Relaxed point defects in Rb2Sn2O3 (I213)

Each is one defect in a periodic cell, named by the atoms that it adds and removes. Nearby atoms may have rearranged, and its site needn't be the most stable one. Unless it was free, the lattice is the bulk crystal's, which may come from another functional.

One O vacancy (O23Rb16Sn16, charge +2), loosely relaxed in r2SCAN+rVV10:
55
Lattice="-8.5728 -8.5728 0 -8.5728 0 -8.5728 0 -8.5728 -8.5728" pbc="T T T"
Sn -17.042 -17.028 -17.037
Rb -15.011 -15.012 -15.006
Rb -10.703 -10.719 -14.983
O -8.637 -8.568 -14.989
Sn -8.68 -12.777 -12.95
O -10.725 -12.908 -12.858
O -12.887 -10.711 -12.918
Sn -8.446 -8.696 -12.947
O -6.406 -8.508 -12.873
Sn -12.77 -12.766 -12.754
O -8.561 -10.736 -12.804
Sn -12.937 -8.675 -12.765
Sn -4.369 -8.68 -12.739
Rb -10.737 -14.979 -10.7
O -12.909 -12.854 -10.715
Rb -6.393 -10.756 -10.746
Rb -14.989 -10.738 -10.703
Rb -10.74 -10.737 -10.733
O -12.848 -8.576 -10.735
O -4.261 -8.59 -10.686
Rb -10.757 -6.407 -10.725
Rb -6.401 -6.407 -10.738
Sn -12.765 -12.954 -8.676
Sn -12.966 -8.475 -8.682
Sn -4.365 -8.471 -8.659
Sn -12.762 -4.391 -8.676
O -8.566 -14.987 -8.629
O -10.72 -12.807 -8.581
O -15.007 -8.639 -8.573
O -6.473 -8.647 -8.552
O -10.709 -4.26 -8.555
Sn -8.677 -12.945 -8.481
O -8.607 -6.509 -8.511
O -12.866 -6.432 -8.525
O -4.306 -6.436 -8.524
Sn -8.68 -4.396 -8.452
Sn -8.447 -8.482 -8.449
Rb -6.329 -10.838 -6.457
O -8.521 -12.817 -6.432
Rb -10.823 -10.797 -6.441
Rb -10.82 -6.358 -6.424
Rb -2.128 -6.425 -6.437
Rb -6.329 -6.309 -6.416
O -8.511 -4.339 -6.425
Rb -6.434 -2.135 -6.425
Sn -8.445 -8.665 -4.474
Sn -8.676 -12.746 -4.406
O -8.615 -10.633 -4.357
O -6.474 -8.504 -4.336
O -2.133 -4.324 -4.294
O -4.288 -2.15 -4.332
Sn -4.187 -4.193 -4.181
Rb -6.406 -6.404 -2.111
O -4.308 -4.295 -2.143
Rb -2.175 -2.176 -2.126

One Sn vacancy (O24Rb16Sn15, charge -2), loosely relaxed in r2SCAN+rVV10:
55
Lattice="-8.5728 -8.5728 0 -8.5728 0 -8.5728 0 -8.5728 -8.5728" pbc="T T T"
Rb -15.371 -15.364 -15.369
Rb -10.641 -10.694 -14.977
O -8.837 -8.628 -14.665
O -12.841 -10.731 -12.963
Sn -8.662 -12.839 -12.929
O -10.728 -12.964 -12.845
Sn -12.78 -12.784 -12.778
Sn -12.918 -8.664 -12.841
Sn -4.404 -8.677 -12.77
O -6.423 -8.535 -12.787
Sn -8.515 -8.728 -12.736
O -8.539 -10.834 -12.631
O -12.645 -8.537 -10.837
O -12.946 -12.842 -10.727
Rb -10.74 -10.737 -10.739
Rb -6.386 -10.729 -10.708
Rb -14.968 -10.639 -10.693
O -4.188 -8.594 -10.715
Rb -10.702 -6.385 -10.725
Rb -6.411 -6.441 -10.723
Rb -10.692 -14.974 -10.638
O -8.614 -14.639 -8.852
Sn -12.84 -12.93 -8.665
Sn -12.719 -8.518 -8.731
Sn -4.372 -8.468 -8.675
Sn -12.77 -4.409 -8.676
O -14.648 -8.843 -8.618
O -6.411 -8.603 -8.563
O -8.543 -6.4 -8.614
O -10.713 -4.182 -8.59
Sn -8.729 -12.715 -8.508
O -10.836 -12.637 -8.529
Sn -8.473 -8.466 -8.476
O -12.774 -6.428 -8.533
O -4.27 -6.424 -8.533
Sn -8.67 -4.362 -8.462
Rb -1.936 -6.491 -6.64
Rb -6.634 -1.95 -6.489
O -8.534 -12.788 -6.421
Rb -10.729 -10.701 -6.381
Rb -6.44 -10.721 -6.413
O -8.612 -8.565 -6.413
Rb -10.717 -6.417 -6.444
Rb -6.437 -6.434 -6.442
O -8.537 -4.275 -6.421
Sn -8.675 -12.768 -4.403
Sn -8.458 -8.669 -4.374
O -6.413 -8.532 -4.289
O -2.159 -4.337 -4.289
O -4.295 -2.161 -4.343
O -8.591 -10.71 -4.179
Sn -4.212 -4.214 -4.206
O -4.331 -4.286 -2.156
Rb -2.161 -2.158 -2.162
Rb -6.486 -6.638 -1.95

One interstitial O atom (O25Rb16Sn16, charge -2), loosely relaxed in r2SCAN+rVV10:
57
Lattice="-8.5728 -8.5728 0 -8.5728 0 -8.5728 0 -8.5728 -8.5728" pbc="T T T"
Sn -17.012 -17.053 -17.095
Rb -14.969 -15.018 -15.098
Rb -10.706 -10.735 -15.011
O -8.643 -8.588 -15.049
Sn -8.682 -12.771 -12.99
Sn -8.479 -8.67 -13.006
O -10.73 -12.944 -12.911
O -12.86 -10.715 -12.908
O -6.431 -8.528 -12.913
Sn -12.781 -12.774 -12.771
O -8.599 -10.718 -12.841
Sn -12.935 -8.656 -12.775
Sn -4.379 -8.677 -12.818
Rb -6.448 -10.717 -10.8
O -4.246 -8.693 -10.782
O -12.803 -8.482 -10.751
Rb -10.8 -15.009 -10.67
O -12.914 -12.951 -10.749
Rb -14.936 -10.686 -10.709
Rb -10.782 -10.749 -10.707
Rb -6.351 -6.477 -10.661
Rb -10.795 -6.386 -10.667
O -8.571 -15.004 -8.665
O -12.859 -10.718 -8.69
Sn -4.377 -8.644 -8.708
O -8.573 -6.429 -8.678
Sn -12.842 -12.833 -8.646
O -10.736 -12.85 -8.59
O -6.473 -8.709 -8.637
O -14.979 -8.582 -8.593
Sn -12.872 -8.603 -8.648
O -10.672 -4.152 -8.638
Sn -8.705 -12.955 -8.522
Sn -8.507 -8.486 -8.512
O -4.179 -6.672 -8.545
O -12.965 -6.193 -8.548
Sn -8.636 -4.371 -8.512
O -8.498 -12.845 -6.476
Rb -10.752 -10.705 -6.535
O -8.619 -8.559 -6.46
Rb -6.373 -6.457 -6.547
Rb -10.771 -6.404 -6.546
Rb -2.174 -6.412 -6.527
O -8.526 -4.3 -6.46
Rb -6.391 -2.152 -6.537
Rb -6.439 -10.699 -6.44
O -4.284 -2.143 -4.477
Sn -8.662 -12.763 -4.434
Sn -8.46 -8.662 -4.418
O -8.543 -10.715 -4.27
O -6.413 -8.488 -4.341
O -2.138 -4.332 -4.342
Sn -4.191 -4.183 -4.249
O -4.324 -4.173 -2.214
Rb -2.122 -2.143 -2.226
Rb -6.345 -6.425 -2.103
Sn -4.193 -4.22 -0.139

One interstitial O atom (O25Rb16Sn16, charge -1, atomic moments summing to 0.7 μB), loosely relaxed in r2SCAN+rVV10:
57
Lattice="-8.5728 -8.5728 0 -8.5728 0 -8.5728 0 -8.5728 -8.5728" pbc="T T T"
Sn -17.022 -17.049 -17.087
Rb -14.989 -15.019 -15.078
Rb -10.706 -10.727 -15.036
O -8.627 -8.578 -15.043
Sn -8.677 -12.758 -12.994
O -12.86 -10.718 -12.95
Sn -8.476 -8.668 -12.998
O -10.724 -12.929 -12.918
O -6.428 -8.52 -12.9
Sn -12.771 -12.77 -12.802
O -8.591 -10.712 -12.837
Sn -12.947 -8.665 -12.806
Sn -4.381 -8.676 -12.803
O -12.907 -12.91 -10.769
Rb -6.425 -10.71 -10.77
O -4.238 -8.616 -10.761
O -12.808 -8.518 -10.774
Rb -10.759 -14.993 -10.722
Rb -14.948 -10.704 -10.722
Rb -10.768 -10.73 -10.721
Rb -10.753 -6.417 -10.723
Rb -6.389 -6.444 -10.72
O -8.572 -15.004 -8.672
Sn -12.79 -12.874 -8.707
Sn -12.925 -8.558 -8.713
Sn -4.385 -8.512 -8.705
O -8.572 -6.43 -8.676
Sn -12.759 -4.348 -8.707
O -10.729 -12.857 -8.604
O -6.449 -8.658 -8.625
O -14.985 -8.575 -8.606
O -4.22 -6.496 -8.567
O -12.923 -6.365 -8.562
O -10.695 -4.201 -8.624
Sn -8.693 -12.957 -8.515
O -12.856 -10.714 -8.538
Sn -8.494 -8.48 -8.512
Sn -8.65 -4.38 -8.512
O -8.513 -12.858 -6.471
Rb -10.752 -10.708 -6.509
Rb -6.44 -10.707 -6.466
O -8.62 -8.565 -6.465
Rb -10.731 -6.429 -6.508
Rb -6.414 -6.431 -6.509
Rb -2.152 -6.415 -6.507
O -8.525 -4.295 -6.465
Rb -6.389 -2.152 -6.512
Sn -8.667 -12.763 -4.426
Sn -8.467 -8.673 -4.422
O -4.286 -2.146 -4.389
O -8.553 -10.719 -4.265
O -6.42 -8.502 -4.348
O -2.142 -4.342 -4.328
Sn -4.189 -4.188 -4.231
Rb -6.388 -6.44 -2.151
O -4.332 -4.246 -2.188
Rb -2.144 -2.152 -2.198

One interstitial Rb atom (O24Rb17Sn16, charge +1), loosely relaxed in r2SCAN+rVV10:
57
Lattice="-8.5728 -8.5728 0 -8.5728 0 -8.5728 0 -8.5728 -8.5728" pbc="T T T"
Sn -8.453 -8.47 -16.885
Rb -14.479 -15 -15.18
Rb -10.745 -10.848 -15.04
O -8.645 -8.948 -14.888
Rb -8.581 -6.424 -13.776
O -12.855 -10.713 -12.99
O -10.724 -12.922 -12.878
O -6.523 -8.512 -12.852
Sn -12.778 -12.749 -12.789
Sn -8.476 -9.208 -12.813
Sn -12.936 -8.679 -12.785
Sn -4.46 -8.68 -12.803
O -8.152 -11.162 -12.696
O -12.897 -12.774 -10.75
O -4.258 -8.517 -10.78
Rb -10.699 -6.475 -10.769
Rb -6.449 -6.382 -10.775
Rb -10.752 -14.964 -10.671
Rb -10.7 -10.842 -10.71
Rb -15.014 -10.583 -10.71
O -12.819 -8.654 -10.745
Rb -6.324 -10.844 -10.615
Sn -4.47 -8.424 -8.762
O -8.572 -6.427 -8.776
Sn -12.677 -4.434 -8.757
Sn -12.818 -12.878 -8.727
Sn -12.899 -8.552 -8.721
O -6.488 -8.644 -8.687
O -12.681 -6.496 -8.652
O -4.466 -6.361 -8.663
O -10.659 -4.214 -8.671
O -10.752 -12.865 -8.495
O -14.964 -8.563 -8.494
Sn -8.523 -8.465 -8.528
Sn -8.623 -4.389 -8.526
Sn -8.69 -12.958 -8.318
O -8.574 -15 -7.988
Rb -2.675 -6.431 -6.62
Rb -6.391 -10.579 -6.474
O -8.592 -8.461 -6.48
Rb -10.708 -6.428 -6.521
Rb -6.433 -6.429 -6.527
O -8.545 -4.4 -6.477
Rb -10.756 -10.595 -6.44
Rb -6.384 -2.262 -6.439
O -8.494 -12.475 -6.321
Sn -8.468 -8.338 -4.436
Sn -8.671 -4.52 -4.432
O -6.415 -8.506 -4.309
O -2.035 -4.345 -4.272
O -4.282 -2.145 -4.31
Sn -8.655 -12.22 -4.244
Sn -4.1 -4.181 -4.229
O -8.986 -10.268 -4.118
O -4.304 -4.345 -2.205
Rb -6.389 -6.465 -2.095
Rb -2.239 -2.019 -2.037

One interstitial Sn atom (O24Rb16Sn17, charge +4), loosely relaxed in r2SCAN+rVV10:
57
Lattice="-8.5728 -8.5728 0 -8.5728 0 -8.5728 0 -8.5728 -8.5728" pbc="T T T"
Sn -8.621 -8.335 -16.795
Rb -15.026 -14.88 -14.962
Rb -10.633 -10.673 -14.993
O -8.985 -8.003 -14.537
O -12.739 -10.48 -13.071
O -6.084 -8.566 -13.106
Sn -10.392 -7.333 -13.015
O -10.718 -12.76 -12.885
Sn -8.677 -12.818 -12.928
Sn -12.756 -12.565 -12.913
O -8.384 -10.756 -12.816
Sn -8.014 -8.828 -12.767
Rb -10.788 -14.94 -10.857
O -13.083 -12.669 -10.922
Rb -10.727 -10.596 -10.806
O -4.132 -8.726 -10.753
Rb -6.41 -6.367 -10.811
Rb -6.236 -10.868 -10.634
Rb -15.206 -10.659 -10.636
O -12.943 -8.522 -10.598
Rb -10.802 -6.494 -10.067
Sn -12.832 -12.807 -8.927
O -10.742 -12.67 -8.887
O -4.414 -6.302 -8.846
O -8.682 -14.936 -8.676
O -6.395 -8.679 -8.653
Sn -4.384 -8.365 -8.743
Sn -8.696 -12.866 -8.616
O -8.485 -6.422 -8.553
Sn -13.138 -8.461 -8.515
Sn -8.414 -8.47 -8.523
Sn -12.78 -4.383 -8.544
Sn -8.667 -4.384 -8.385
O -15.179 -8.578 -8.309
O -12.954 -6.428 -8.3
O -10.742 -4.283 -8.349
Rb -2.425 -6.057 -7.044
O -8.708 -12.763 -6.556
Rb -10.746 -10.732 -6.627
Rb -6.438 -10.667 -6.5
O -8.641 -8.674 -6.486
Rb -6.442 -6.457 -6.479
Rb -10.691 -6.435 -6.351
O -8.425 -4.309 -6.365
Rb -6.274 -2.346 -6.429
Sn -8.582 -12.823 -4.542
Sn -8.625 -8.78 -4.472
O -1.996 -5.239 -4.285
O -4.019 -2.455 -4.35
O -8.758 -10.82 -4.21
O -6.587 -8.465 -4.219
Sn -4.084 -0.39 -4.182
Sn -4.121 -4.486 -4.06
Sn -4.6 -8.603 -4.011
O -4.168 -4.418 -2.051
Rb -6.53 -6.415 -2.02
Rb -2.076 -2.256 -1.962

One interstitial Sn atom (O24Rb16Sn17, charge +2), loosely relaxed in r2SCAN+rVV10:
57
Lattice="-8.5728 -8.5728 0 -8.5728 0 -8.5728 0 -8.5728 -8.5728" pbc="T T T"
Sn -8.653 -8.239 -16.602
Rb -10.626 -10.74 -14.998
Rb -14.99 -14.936 -14.896
O -8.678 -8.108 -14.609
Sn -12.446 -13.113 -13.016
O -10.485 -12.984 -13.015
O -12.939 -10.987 -12.891
O -8.468 -10.734 -12.936
Sn -4.302 -8.679 -12.76
O -6.329 -8.469 -12.811
Sn -13.002 -8.816 -12.67
Sn -8.363 -8.682 -12.695
Sn -13.986 -11.402 -11.075
O -12.543 -12.91 -10.879
Rb -10.469 -10.83 -10.783
Rb -10.659 -6.447 -10.78
Rb -10.538 -15.023 -10.674
Rb -6.341 -10.744 -10.713
O -4.083 -8.526 -10.72
Rb -6.322 -6.394 -10.734
O -13.201 -9.415 -10.643
Rb -16.473 -9.877 -10.482
O -12.802 -6.68 -8.889
O -8.474 -6.406 -8.766
Sn -12.653 -12.991 -8.68
O -6.356 -8.603 -8.681
Sn -8.396 -8.464 -8.673
Sn -4.312 -8.476 -8.689
Sn -12.791 -4.61 -8.702
O -8.526 -14.863 -8.561
Sn -13.15 -8.66 -8.589
Sn -8.68 -4.378 -8.582
O -10.759 -4.345 -8.569
O -10.672 -12.739 -8.504
O -4.183 -6.424 -8.531
Sn -8.617 -12.841 -8.396
O -15.185 -8.556 -8.384
Rb -10.616 -6.551 -6.676
O -8.557 -8.607 -6.642
Rb -6.374 -6.452 -6.558
O -8.386 -4.296 -6.557
Rb -10.759 -10.676 -6.459
Rb -6.43 -10.709 -6.532
O -8.498 -12.796 -6.37
Rb -6.403 -2.126 -6.408
Rb -2.219 -6.28 -6.281
Sn -8.504 -8.533 -4.646
Sn -8.443 -4.211 -4.523
O -8.846 -10.531 -4.363
O -6.418 -8.626 -4.353
Sn -8.678 -12.581 -4.35
O -4.318 -2.165 -4.313
O -2.136 -4.324 -4.205
Sn -4.192 -4.207 -4.19
Rb -6.519 -6.444 -2.133
O -4.409 -4.32 -2.149
Rb -2.406 -2.256 -2.09

One interstitial Sn atom (O24Rb16Sn17, charge +3, atomic moments summing to 0.7 μB), loosely relaxed in r2SCAN+rVV10:
57
Lattice="-8.5728 -8.5728 0 -8.5728 0 -8.5728 0 -8.5728 -8.5728" pbc="T T T"
Sn -8.609 -8.348 -16.764
Rb -15.013 -14.883 -14.967
Rb -10.645 -10.66 -14.964
O -8.946 -7.982 -14.513
O -6.047 -8.643 -13.258
O -12.77 -10.526 -13.034
Sn -10.333 -7.294 -12.994
O -10.705 -12.771 -12.869
Sn -8.659 -12.798 -12.92
Sn -12.749 -12.599 -12.902
O -8.395 -10.738 -12.903
Sn -7.949 -8.822 -12.737
O -13.065 -12.694 -10.905
Rb -10.787 -14.947 -10.849
Rb -10.726 -10.593 -10.81
O -4.224 -8.706 -10.767
Rb -6.412 -6.354 -10.784
Rb -15.183 -10.666 -10.658
Rb -6.238 -10.87 -10.638
O -12.947 -8.522 -10.621
Rb -10.813 -6.476 -10.064
Sn -12.826 -12.814 -8.91
O -10.736 -12.682 -8.876
O -4.421 -6.311 -8.823
O -8.682 -14.952 -8.672
Sn -4.403 -8.382 -8.747
Sn -8.688 -12.879 -8.612
O -6.419 -8.677 -8.636
O -8.485 -6.416 -8.559
Sn -12.793 -4.373 -8.551
Sn -13.123 -8.466 -8.54
Sn -8.444 -8.473 -8.498
O -15.171 -8.578 -8.355
Sn -8.672 -4.378 -8.38
O -12.963 -6.422 -8.321
O -10.75 -4.266 -8.346
Rb -2.427 -6.084 -7.036
O -8.694 -12.764 -6.555
Rb -10.741 -10.733 -6.61
Rb -6.451 -10.664 -6.478
O -8.635 -8.652 -6.452
Rb -6.448 -6.473 -6.46
Rb -6.275 -2.356 -6.454
O -8.433 -4.343 -6.361
Rb -10.688 -6.429 -6.345
Sn -8.588 -12.818 -4.532
Sn -8.636 -8.763 -4.428
O -2.003 -5.168 -4.298
O -4.02 -2.418 -4.328
O -8.795 -10.819 -4.212
O -6.595 -8.546 -4.2
Sn -4.067 -0.346 -4.205
Sn -4.593 -8.605 -4.054
Sn -4.12 -4.449 -4.08
O -4.176 -4.406 -2.059
Rb -6.527 -6.436 -2.039
Rb -2.096 -2.231 -1.965

One interstitial Sn atom (O24Rb16Sn17, charge +1, atomic moments summing to 0.6 μB), loosely relaxed in r2SCAN+rVV10:
57
Lattice="-8.5728 -8.5728 0 -8.5728 0 -8.5728 0 -8.5728 -8.5728" pbc="T T T"
Sn -8.604 -8.287 -16.774
Rb -10.624 -10.738 -14.994
Rb -14.971 -14.973 -14.93
O -8.626 -8.313 -14.767
O -10.578 -12.978 -13.007
Sn -12.575 -12.958 -12.879
O -8.448 -10.76 -12.917
Sn -12.998 -8.703 -12.8
Sn -8.402 -8.693 -12.79
O -6.372 -8.473 -12.823
O -12.745 -10.832 -12.606
O -12.577 -13.006 -10.788
O -4.145 -8.582 -10.757
Rb -10.569 -15.053 -10.697
Rb -10.351 -10.842 -10.742
Rb -6.374 -10.741 -10.74
O -12.93 -8.778 -10.742
Rb -10.779 -6.479 -10.728
Rb -6.316 -6.371 -10.726
Sn -13.612 -11.083 -10.598
Rb -16.495 -10.144 -10.596
O -8.522 -6.42 -8.777
Sn -4.329 -8.576 -8.712
Sn -8.422 -8.469 -8.663
Sn -12.813 -4.454 -8.688
O -8.465 -14.882 -8.587
Sn -12.616 -13.095 -8.573
O -15.159 -8.614 -8.55
O -6.381 -8.614 -8.649
Sn -13.103 -8.53 -8.627
O -12.916 -6.495 -8.631
Sn -8.691 -4.399 -8.557
O -10.761 -4.299 -8.578
O -10.62 -12.805 -8.519
O -4.084 -6.559 -8.531
Sn -8.578 -12.87 -8.392
O -8.612 -8.575 -6.638
Rb -10.685 -6.483 -6.609
Rb -6.386 -6.472 -6.575
Rb -10.802 -10.693 -6.521
O -8.431 -4.342 -6.523
Rb -6.422 -2.156 -6.499
O -8.471 -12.892 -6.361
Rb -6.443 -10.719 -6.443
Rb -2.137 -6.38 -6.304
Sn -8.536 -8.553 -4.636
O -8.899 -10.571 -4.469
Sn -8.528 -4.244 -4.493
Sn -8.734 -12.629 -4.363
O -6.459 -8.63 -4.37
O -4.354 -2.188 -4.364
O -2.199 -4.375 -4.273
Sn -4.248 -4.236 -4.224
Sn -4.345 -0.124 -4.221
O -4.412 -4.334 -2.167
Rb -2.434 -2.265 -2.165
Rb -6.482 -6.481 -2.149

O in place of one Rb atom (O25Rb15Sn16, charge +1), loosely relaxed in r2SCAN+rVV10:
56
Lattice="-8.5728 -8.5728 0 -8.5728 0 -8.5728 0 -8.5728 -8.5728" pbc="T T T"
Sn -17.053 -17.074 -17.025
Rb -10.815 -10.735 -15.089
O -8.693 -8.748 -15.009
O -11.206 -13.128 -13.132
O -13.02 -10.685 -13.05
Sn -9.019 -12.852 -13.011
Sn -8.457 -8.781 -12.992
O -15.048 -13.061 -12.827
O -8.81 -10.844 -12.815
O -6.43 -8.951 -12.82
Sn -12.972 -8.618 -12.74
Sn -13.059 -12.597 -12.603
Rb -10.789 -15.066 -10.752
Rb -6.379 -10.87 -10.78
O -4.199 -8.629 -10.777
Rb -6.452 -6.551 -10.792
O -13.01 -12.842 -10.658
Rb -10.762 -10.693 -10.674
O -12.861 -8.704 -10.713
Rb -10.671 -6.572 -10.691
Rb -15.073 -10.661 -10.625
Sn -12.742 -4.443 -8.76
O -6.415 -8.652 -8.677
Sn -4.364 -8.521 -8.74
O -12.79 -6.463 -8.708
O -8.539 -6.461 -8.679
O -8.691 -15.046 -8.647
Sn -8.653 -13.026 -8.633
O -10.705 -12.802 -8.645
O -15.031 -8.664 -8.614
Sn -13.015 -8.477 -8.645
O -4.252 -6.475 -8.559
Sn -4.165 -4.442 -8.606
O -10.707 -4.268 -8.614
Sn -8.448 -8.502 -8.534
Sn -8.682 -4.424 -8.486
O -8.51 -12.621 -6.615
Rb -10.68 -10.635 -6.591
Rb -6.342 -10.637 -6.623
Rb -10.804 -6.55 -6.565
O -8.544 -8.606 -6.481
Rb -6.407 -6.425 -6.501
Rb -2.018 -6.491 -6.442
O -8.616 -4.39 -6.419
Rb -6.461 -2.238 -6.439
Sn -8.389 -12.532 -4.675
Sn -8.446 -8.575 -4.45
O -3.983 -2.204 -4.419
O -6.422 -8.38 -4.318
Sn -4.407 -0.161 -4.251
O -8.453 -10.633 -4.156
Sn -3.809 -4.225 -4.238
O -1.615 -4.563 -4.075
O -4.216 -4.341 -2.265
Rb -6.434 -6.439 -2.108
Rb -2.044 -2.126 -2.129

O in place of one Rb atom (O25Rb15Sn16, charge +3), loosely relaxed in r2SCAN+rVV10:
56
Lattice="-8.5728 -8.5728 0 -8.5728 0 -8.5728 0 -8.5728 -8.5728" pbc="T T T"
Sn -16.994 -17.026 -16.913
Rb -10.865 -10.75 -15.052
O -8.83 -8.7 -14.962
O -11.267 -13.116 -13.174
Sn -9.073 -12.853 -12.985
O -13.036 -10.651 -13.044
Sn -8.44 -8.83 -12.967
O -15.021 -13.073 -12.882
O -6.425 -8.963 -12.854
O -8.854 -10.843 -12.78
Sn -13.005 -8.61 -12.701
Sn -13.075 -12.556 -12.588
Rb -10.804 -15.041 -10.793
Rb -6.37 -10.884 -10.797
O -4.155 -8.624 -10.837
Rb -6.433 -6.538 -10.821
O -13.039 -12.846 -10.656
Rb -10.79 -10.677 -10.656
O -12.869 -8.68 -10.663
Rb -10.663 -6.551 -10.663
Rb -15.076 -10.666 -10.615
Sn -4.359 -8.505 -8.809
Sn -12.743 -4.415 -8.79
O -8.684 -15.075 -8.72
O -10.688 -12.8 -8.687
O -6.39 -8.659 -8.699
O -8.494 -6.413 -8.706
Sn -12.719 -13.028 -8.619
Sn -8.656 -13.042 -8.635
Sn -13.049 -8.425 -8.629
O -4.227 -6.487 -8.583
O -12.852 -6.431 -8.628
O -10.724 -4.258 -8.595
O -15.029 -8.8 -8.503
Sn -8.407 -8.442 -8.538
Sn -8.71 -4.399 -8.43
O -8.514 -12.65 -6.638
Rb -10.654 -10.651 -6.614
Rb -6.35 -10.628 -6.619
O -8.566 -8.609 -6.505
Rb -10.811 -6.53 -6.547
Rb -6.394 -6.407 -6.503
Rb -2.033 -6.446 -6.446
O -8.636 -4.408 -6.378
Rb -6.445 -2.332 -6.392
Sn -8.355 -12.539 -4.704
Sn -8.436 -8.603 -4.472
O -3.965 -2.248 -4.449
O -6.431 -8.321 -4.313
Sn -4.401 -0.234 -4.291
O -8.392 -10.645 -4.182
Sn -3.752 -4.258 -4.241
O -1.549 -4.579 -4.04
O -4.193 -4.372 -2.279
Rb -2.014 -2.152 -2.155
Rb -6.448 -6.402 -2.141

O in place of one Rb atom (O25Rb15Sn16, charge -1), loosely relaxed in r2SCAN+rVV10:
56
Lattice="-8.5728 -8.5728 0 -8.5728 0 -8.5728 0 -8.5728 -8.5728" pbc="T T T"
Sn -17.072 -17.083 -17.072
Rb -10.722 -10.751 -15.091
O -8.692 -8.725 -15.05
O -14.025 -13.458 -13.66
Sn -8.685 -12.778 -12.98
O -12.705 -10.633 -12.967
Sn -8.491 -8.678 -13.023
O -10.754 -13.061 -12.922
O -8.697 -10.748 -12.801
O -6.477 -8.744 -12.804
Sn -4.444 -8.685 -12.816
Sn -12.952 -8.599 -12.738
Sn -12.664 -12.596 -12.648
Rb -6.403 -6.411 -10.929
Rb -15.04 -10.733 -10.75
O -4.26 -8.589 -10.752
Rb -10.747 -15.059 -10.74
O -12.954 -12.818 -10.695
Rb -6.44 -10.743 -10.732
Rb -10.663 -10.648 -10.655
O -12.795 -8.66 -10.706
Rb -10.72 -6.433 -10.736
O -8.711 -15.062 -8.701
O -10.696 -12.797 -8.696
O -15.048 -8.7 -8.706
Sn -13.022 -8.459 -8.652
Sn -4.388 -8.492 -8.709
O -8.548 -6.454 -8.667
O -12.813 -6.445 -8.712
Sn -12.796 -4.415 -8.705
Sn -12.73 -12.968 -8.644
O -6.423 -8.67 -8.56
O -4.289 -6.435 -8.558
O -10.718 -4.268 -8.615
Sn -8.642 -13.035 -8.458
Sn -8.458 -8.497 -8.479
Sn -8.674 -4.413 -8.5
O -8.752 -12.827 -6.452
Rb -10.851 -6.451 -6.477
Rb -6.454 -6.475 -6.465
Rb -2.12 -6.467 -6.463
Rb -6.458 -2.139 -6.459
Rb -6.407 -10.935 -6.391
Rb -10.709 -10.736 -6.434
O -8.64 -8.558 -6.44
O -8.552 -4.314 -6.443
Sn -8.692 -12.852 -4.425
Sn -8.475 -8.73 -4.404
O -4.252 -2.16 -4.402
O -8.546 -10.777 -4.258
O -6.424 -8.572 -4.29
O -2.196 -4.375 -4.275
Sn -4.226 -4.207 -4.23
O -4.4 -4.279 -2.188
Rb -2.174 -2.193 -2.207
Rb -6.466 -6.456 -2.124

O in place of one Rb atom (O25Rb15Sn16, charge -3), loosely relaxed in r2SCAN+rVV10:
56
Lattice="-8.5728 -8.5728 0 -8.5728 0 -8.5728 0 -8.5728 -8.5728" pbc="T T T"
Sn -17.032 -17.04 -17.03
O -8.658 -8.694 -15.022
Rb -10.61 -10.784 -14.931
O -12.848 -10.728 -12.981
O -10.763 -13.024 -12.935
Sn -8.524 -8.504 -12.95
O -8.653 -6.434 -12.885
Sn -12.806 -12.799 -12.814
O -8.439 -11.031 -12.795
Sn -12.898 -8.672 -12.776
O -6.451 -8.613 -12.784
Sn -4.43 -8.635 -12.817
Rb -10.622 -10.767 -10.851
Rb -15.048 -10.696 -10.837
Rb -6.452 -10.707 -10.795
O -4.192 -8.544 -10.757
Rb -10.692 -6.448 -10.81
Rb -6.451 -6.413 -10.849
Rb -10.716 -14.992 -10.736
O -12.899 -12.851 -10.748
O -12.784 -8.656 -10.725
O -8.565 -6.441 -8.769
O -8.635 -15.011 -8.688
Sn -12.702 -12.931 -8.709
O -10.654 -12.765 -8.677
O -15.003 -8.689 -8.688
Sn -12.97 -8.477 -8.674
Sn -4.356 -8.466 -8.718
O -12.787 -6.438 -8.675
Sn -12.76 -4.397 -8.706
O -6.404 -8.616 -8.603
O -10.7 -4.222 -8.621
Sn -8.59 -12.973 -8.462
Sn -8.458 -8.475 -8.526
O -4.239 -6.415 -8.543
Sn -8.651 -4.399 -8.534
O -8.622 -12.745 -6.457
O -8.603 -8.446 -6.493
Rb -10.764 -6.435 -6.524
Rb -6.382 -6.431 -6.516
O -8.509 -4.419 -6.502
Rb -10.62 -10.701 -6.367
Rb -6.518 -10.714 -6.357
Rb -2.041 -6.398 -6.414
Rb -6.512 -2.124 -6.364
Sn -8.548 -12.934 -4.388
Sn -8.457 -8.479 -4.413
Sn -8.662 -4.412 -4.422
O -4.267 -2.122 -4.391
O -6.358 -8.42 -4.349
O -2.1 -4.273 -4.261
O -8.657 -10.442 -4.238
Sn -4.129 -4.17 -4.224
O -4.361 -4.253 -2.18
Rb -2.089 -2.143 -2.24
Rb -6.404 -6.449 -2.123
